Relaxed point defects in BaSn3O4 (P-62c)

Each is one defect in a periodic cell, named by the atoms that it adds and removes. Nearby atoms may have rearranged, and its site needn't be the most stable one. Unless it was free, the lattice is the bulk crystal's, which may come from another functional.

One interstitial Pd atom (Ba6O24PdSn18, charge +2, atomic moments summing to 1.6 μB), relaxed in r2SCAN:
49
Lattice="7.7079 0 -6.0686 -3.8539 6.6752 -6.0686 3.8539 6.6752 6.0686" pbc="T T T"
Sn 1.959 5.373 -7.482
Sn 6.032 5.735 -7.482
Sn 3.678 9.079 -7.481
O 2.259 3.924 -6.056
O 7.136 6.714 -6.05
O 2.273 9.546 -6.054
O 6.241 2.609 -6.026
O -0.853 6.748 -6.019
Pd 3.889 6.73 -6.04
O 6.279 10.827 -6.029
Sn 3.647 4.376 -4.606
Sn 6.048 7.699 -4.609
Sn 1.968 8.116 -4.607
Sn 5.767 1.272 -4.522
O 3.888 2.302 -4.496
Ba 7.835 4.423 -4.493
Ba -0.078 4.474 -4.491
Sn -1.77 7.835 -4.518
O 7.726 8.942 -4.498
O 0.054 8.955 -4.486
Sn 7.668 11.083 -4.519
Ba 3.908 11.3 -4.49
O 6.276 2.578 -2.994
O 2.369 4.216 -3.04
O -0.891 6.743 -2.988
O 6.821 6.668 -3.045
O 2.476 9.299 -3.041
O 6.289 10.862 -2.987
Sn -0.089 2.331 -1.484
Ba 3.792 2.328 -1.532
O -0.002 4.484 -1.513
O 7.773 4.482 -1.52
Sn 1.902 5.548 -1.494
Sn 9.672 5.492 -1.478
Sn 5.906 5.601 -1.498
Ba 7.752 8.844 -1.534
Ba 0.129 9.022 -1.528
Sn 3.858 9.047 -1.495
O 3.894 11.224 -1.523
Sn 2.072 12.37 -1.479
O 2.433 4.214 0.006
O 6.796 6.72 0.009
O 2.445 9.26 0.011
Sn 3.834 4.473 1.529
Sn 5.876 7.817 1.525
Sn 1.957 7.913 1.523
O 2.466 4.179 3.072
O 6.816 6.774 3.065
O 2.385 9.25 3.063

One interstitial Pd atom (Ba6O24PdSn18, charge +4), loosely relaxed in r2SCAN:
49
Lattice="7.7079 0 -6.0686 -3.8539 6.6752 -6.0686 3.8539 6.6752 6.0686" pbc="T T T"
Sn 1.868 5.506 -7.588
Sn 5.864 5.518 -7.585
Sn 3.848 9 -7.578
O 6.081 2.853 -6.079
O 2.4 4.161 -6.102
O -0.558 6.639 -6.083
Pd -3.847 6.674 -6.063
O 6.743 6.656 -6.093
O 2.423 9.197 -6.089
O 6.077 10.486 -6.091
Sn -1.668 7.579 -4.672
Sn 7.432 10.987 -4.661
Sn 5.827 1.43 -4.648
Sn 3.808 4.411 -4.575
Sn 5.834 7.757 -4.569
Sn 1.922 7.856 -4.576
O 3.908 2.177 -4.497
Ba 0.13 4.325 -4.511
Ba 7.748 4.625 -4.506
O -0.084 8.881 -4.524
O 7.735 8.961 -4.49
Ba 3.695 11.087 -4.508
O 6.342 2.564 -3.08
O -0.966 6.593 -3.086
O 6.192 10.882 -3.095
O 2.453 4.107 -3.027
O 6.791 6.739 -3.028
O 2.31 9.193 -3.033
Ba 3.983 2.31 -1.567
O 0.055 4.395 -1.56
Ba 0.003 8.733 -1.577
Ba 7.582 8.96 -1.574
O 3.786 11.109 -1.565
O 7.746 4.54 -1.527
Sn 1.955 5.425 -1.514
Sn 5.897 5.663 -1.503
Sn 3.705 8.942 -1.52
Sn -0.237 2.352 -1.405
Sn 9.663 5.28 -1.397
Sn 2.168 12.377 -1.422
O 2.386 4.089 0.008
O 6.831 6.7 0.023
O 2.34 9.255 0.011
Sn 3.77 4.362 1.507
Sn 5.902 7.782 1.506
Sn 1.894 7.886 1.487
O 2.403 4.189 3.059
O 6.736 6.691 3.065
O 2.44 9.135 3.053

One interstitial Pd atom (Ba6O24PdSn18, charge -2), relaxed in r2SCAN:
49
Lattice="7.7079 0 -6.0686 -3.8539 6.6752 -6.0686 3.8539 6.6752 6.0686" pbc="T T T"
Pd 3.871 6.684 -12.096
Sn 1.901 5.494 -7.615
Sn 5.872 5.549 -7.605
Sn 3.814 8.965 -7.614
O 6.129 2.706 -6.088
O 2.391 4.171 -6.09
O 6.767 6.648 -6.082
O -0.71 6.68 -6.067
O 2.396 9.212 -6.099
O 6.162 10.637 -6.082
Sn 5.74 1.228 -4.605
O 3.791 2.291 -4.563
Sn 3.786 4.412 -4.581
Sn 5.853 7.747 -4.581
Sn -1.798 7.753 -4.578
Sn 1.918 7.874 -4.587
O 7.684 8.827 -4.552
Sn 7.629 11.033 -4.603
Ba -0.002 4.408 -4.523
Ba 7.747 4.456 -4.519
O 0.074 8.933 -4.547
Ba 3.838 11.15 -4.525
O 6.282 2.535 -3.078
O -0.91 6.628 -3.065
O 2.453 9.169 -3.05
O 6.242 10.829 -3.066
O 2.404 4.193 -3.039
O 6.734 6.643 -3.045
Ba 3.87 2.238 -1.56
Ba 0.005 8.888 -1.563
Ba 7.685 8.899 -1.555
Sn -0.086 2.273 -1.476
O 7.684 4.42 -1.505
O 0.001 4.48 -1.503
Sn 1.884 5.476 -1.499
Sn 9.635 5.47 -1.465
Sn 5.883 5.567 -1.497
Sn 3.806 8.974 -1.499
O 3.899 11.109 -1.514
Sn 2.033 12.285 -1.459
O 2.4 4.137 0.005
O 6.764 6.693 0.007
O 2.376 9.183 -0.001
Sn 3.824 4.395 1.507
Sn 1.872 7.837 1.518
Sn 5.851 7.805 1.523
O 2.38 9.134 3.049
O 2.477 4.186 3.06
O 6.723 6.715 3.055

One interstitial Pd atom (Ba6O24PdSn18, charge -1, atomic moments summing to 0.6 μB), relaxed in r2SCAN:
49
Lattice="7.7079 0 -6.0686 -3.8539 6.6752 -6.0686 3.8539 6.6752 6.0686" pbc="T T T"
Pd 3.868 6.681 -12.111
Sn 1.891 5.482 -7.607
Sn 5.872 5.558 -7.602
Sn 3.806 8.971 -7.61
O 6.135 2.723 -6.086
O 2.394 4.16 -6.084
O -0.698 6.671 -6.072
O 6.77 6.654 -6.078
O 2.401 9.204 -6.089
O 6.145 10.632 -6.08
Sn 5.753 1.264 -4.61
Sn 3.793 4.408 -4.574
Sn -1.772 7.729 -4.59
Sn 5.858 7.756 -4.573
Sn 1.914 7.865 -4.579
Sn 7.595 11.025 -4.602
O 3.823 2.27 -4.548
Ba 0.016 4.414 -4.526
Ba 7.731 4.481 -4.523
O 0.052 8.917 -4.548
O 7.695 8.853 -4.55
Ba 3.819 11.132 -4.53
O 6.272 2.551 -3.071
O -0.904 6.635 -3.058
O 6.224 10.816 -3.061
O 2.41 4.172 -3.035
O 6.751 6.665 -3.038
O 2.424 9.178 -3.046
Ba 3.892 2.253 -1.553
Ba 0.007 8.865 -1.553
Ba 7.676 8.918 -1.552
Sn -0.111 2.296 -1.48
O 7.688 4.433 -1.52
O 0.003 4.468 -1.524
Sn 9.625 5.435 -1.471
Sn 1.889 5.468 -1.507
Sn 5.883 5.578 -1.504
Sn 3.792 8.969 -1.508
O 3.879 11.104 -1.521
Sn 2.061 12.297 -1.467
O 2.395 4.131 0.003
O 6.783 6.689 0.006
O 2.378 9.197 0.001
Sn 3.806 4.378 1.516
Sn 5.879 7.791 1.526
Sn 1.879 7.859 1.519
O 2.373 9.171 3.043
O 2.443 4.146 3.056
O 6.768 6.705 3.051

One interstitial Pd atom (Ba6O24PdSn18, charge +1, atomic moments summing to 0.8 μB), relaxed in r2SCAN:
49
Lattice="7.7079 0 -6.0686 -3.8539 6.6752 -6.0686 3.8539 6.6752 6.0686" pbc="T T T"
Sn 1.887 5.49 -7.596
Sn 5.89 5.563 -7.605
Sn 3.82 8.973 -7.604
O 6.117 2.737 -6.081
O 2.395 4.147 -6.094
O -0.603 6.701 -6.051
O 6.778 6.66 -6.081
O 2.418 9.194 -6.084
O 6.049 10.586 -6.104
Sn 7.449 11.007 -4.658
Sn 5.779 1.311 -4.617
Sn 3.794 4.398 -4.572
Sn -1.704 7.719 -4.583
Sn 5.847 7.756 -4.577
Sn 1.931 7.862 -4.563
O 3.866 2.226 -4.533
Ba 0.073 4.395 -4.517
Ba 7.724 4.513 -4.53
O 0.049 8.913 -4.519
O 7.701 8.924 -4.548
Ba 3.747 11.105 -4.536
O 6.277 2.54 -3.068
O -0.868 6.623 -3.054
O 6.193 10.823 -3.068
O 2.422 4.133 -3.03
O 6.774 6.703 -3.043
O 2.387 9.202 -3.027
O 7.659 4.447 -1.567
Ba 0.012 8.827 -1.556
Ba 7.64 8.925 -1.556
Sn -0.183 2.313 -1.461
Ba 3.944 2.288 -1.54
O 0.026 4.42 -1.531
Sn 1.916 5.443 -1.505
Sn 9.57 5.379 -1.499
Sn 5.876 5.623 -1.521
Sn 3.761 8.97 -1.505
O 3.836 11.121 -1.525
Sn 2.163 12.386 -1.42
O 2.405 4.103 0.004
O 6.8 6.681 0.014
O 2.369 9.236 0.01
Pd 0.056 13.286 0.004
Sn 3.774 4.366 1.537
Sn 5.904 7.781 1.527
Sn 1.882 7.897 1.512
O 2.391 4.096 3.047
O 2.375 9.206 3.041
O 6.805 6.695 3.053

One interstitial Pd atom (Ba6O24PdSn18, charge +3, atomic moments summing to 0.8 μB), loosely relaxed in r2SCAN:
49
Lattice="7.7079 0 -6.0686 -3.8539 6.6752 -6.0686 3.8539 6.6752 6.0686" pbc="T T T"
Sn 1.867 5.51 -7.583
Sn 5.884 5.535 -7.597
Sn 3.843 8.982 -7.591
O 6.078 2.797 -6.08
O 2.394 4.156 -6.101
O -0.562 6.676 -6.056
O 6.767 6.66 -6.092
O 2.426 9.19 -6.089
O 6.033 10.526 -6.114
Sn 7.393 11.007 -4.689
Sn 5.8 1.372 -4.637
Sn 3.805 4.411 -4.576
Sn -1.667 7.648 -4.614
Sn 5.842 7.759 -4.58
Sn 1.938 7.852 -4.571
O 3.89 2.196 -4.505
Ba 0.113 4.354 -4.503
Ba 7.72 4.568 -4.515
O -0.006 8.894 -4.506
O 7.726 8.978 -4.518
Ba 3.69 11.089 -4.519
O 6.317 2.532 -3.077
O -0.893 6.601 -3.064
O 6.186 10.88 -3.094
O 2.442 4.115 -3.031
O 6.792 6.734 -3.04
O 2.35 9.188 -3.026
Ba 3.977 2.316 -1.554
O 7.688 4.489 -1.564
Ba 0.017 8.786 -1.567
Ba 7.601 8.962 -1.576
O 0.049 4.38 -1.539
Sn 9.596 5.319 -1.463
Sn 1.944 5.42 -1.505
Sn 5.886 5.66 -1.514
Sn 3.734 8.954 -1.511
O 3.792 11.122 -1.549
Sn -0.229 2.322 -1.411
Sn 2.178 12.408 -1.404
O 2.403 4.083 0.013
O 6.831 6.694 0.02
O 2.361 9.245 0.015
Pd 0.03 13.317 0.003
Sn 3.776 4.36 1.528
Sn 5.907 7.78 1.513
Sn 1.886 7.889 1.495
O 2.385 4.133 3.043
O 6.766 6.696 3.066
O 2.427 9.151 3.051

One interstitial Pd atom (Ba12O48PdSn36), relaxed in r2SCAN:
97
Lattice="-11.5618 -6.6752 0 0 -13.3504 0 -7.7079 0 12.1372" pbc="T T T"
O -9.186 -15.908 0.002
O -4.758 -13.345 0.002
O -9.189 -10.789 0.002
O -1.58 -10.614 0.003
O -5.324 -9.207 0.001
Pd -11.564 -6.672 0.01
O -8.408 -6.673 0
O -0.927 -6.674 0.001
O -5.318 -4.137 0
O -1.583 -2.727 0.002
Sn -7.789 -15.656 1.518
Ba -11.55 -15.522 1.528
Sn -5.671 -12.261 1.518
Sn -9.667 -12.124 1.519
Sn -1.948 -12.049 1.482
O -11.563 -11.14 1.529
O -3.871 -11.111 1.531
Sn -11.717 -9.005 1.481
Sn -3.928 -8.961 1.52
Ba -7.677 -8.93 1.528
Sn -9.465 -5.636 1.479
Sn -1.836 -5.586 1.517
Sn -5.801 -5.466 1.52
O -7.69 -4.441 1.529
Ba -3.906 -2.231 1.528
O -13.021 -17.442 3.028
O -9.173 -15.888 3.043
O -12.479 -13.348 3.039
O -4.778 -13.345 3.041
O -9.181 -10.811 3.046
O -13.072 -9.225 3.027
O -5.327 -9.218 3.043
O -8.6 -6.703 3.024
O -5.327 -4.127 3.044
Sn -11.626 -17.701 4.544
Ba -11.568 -11.118 4.543
Ba -3.848 -11.118 4.544
Sn -13.544 -7.887 4.544
Sn -9.525 -7.776 4.543
Ba -7.709 -4.453 4.544
O -11.552 -15.565 4.561
Sn -9.659 -14.564 4.567
Sn -13.378 -14.44 4.558
Sn -5.685 -14.423 4.565
Sn -7.789 -11.05 4.567
O -7.712 -8.912 4.562
Sn -5.824 -7.894 4.562
Sn -3.929 -4.356 4.562
O -3.873 -2.213 4.562
O -13.025 -17.472 6.057
O -9.171 -15.898 6.079
O -12.471 -13.348 6.071
O -4.774 -13.336 6.078
O -9.188 -10.811 6.079
O -13.047 -9.216 6.058
O -5.333 -9.228 6.074
O -8.624 -6.684 6.059
O -5.331 -4.12 6.072
O -15.406 -17.786 7.577
Sn -15.49 -15.646 7.578
Ba -11.556 -15.57 7.595
Sn -13.39 -12.259 7.576
Sn -5.663 -12.236 7.594
Sn -9.691 -12.131 7.598
O -11.577 -11.121 7.577
Sn -11.647 -8.977 7.573
Ba -15.424 -8.886 7.595
Ba -7.716 -8.902 7.596
Sn -9.527 -5.588 7.572
Sn -13.518 -5.45 7.574
Sn -5.809 -5.46 7.579
O -7.703 -4.461 7.577
Sn -7.774 -2.322 7.596
O -13.029 -17.476 9.095
O -16.881 -15.892 9.1
O -12.482 -13.345 9.096
O -16.891 -10.807 9.102
O -9.217 -10.798 9.117
O -13.038 -9.215 9.095
O -8.626 -6.677 9.092
O -16.313 -6.644 9.112
O -9.166 -2.575 9.115
Ba -15.377 -17.764 10.611
O -11.582 -15.578 10.608
Sn -17.373 -14.573 10.621
Sn -13.381 -14.425 10.618
Ba -11.61 -11.104 10.611
Sn -15.502 -11.039 10.622
O -15.406 -8.906 10.609
O -7.71 -8.879 10.608
Sn -13.518 -7.877 10.619
Sn -9.544 -7.758 10.618
Ba -7.7 -4.494 10.611
Sn -11.629 -4.376 10.619
Sn -9.657 -14.642 10.66
Sn -7.861 -11.013 10.664
Sn -17.179 -7.706 10.659
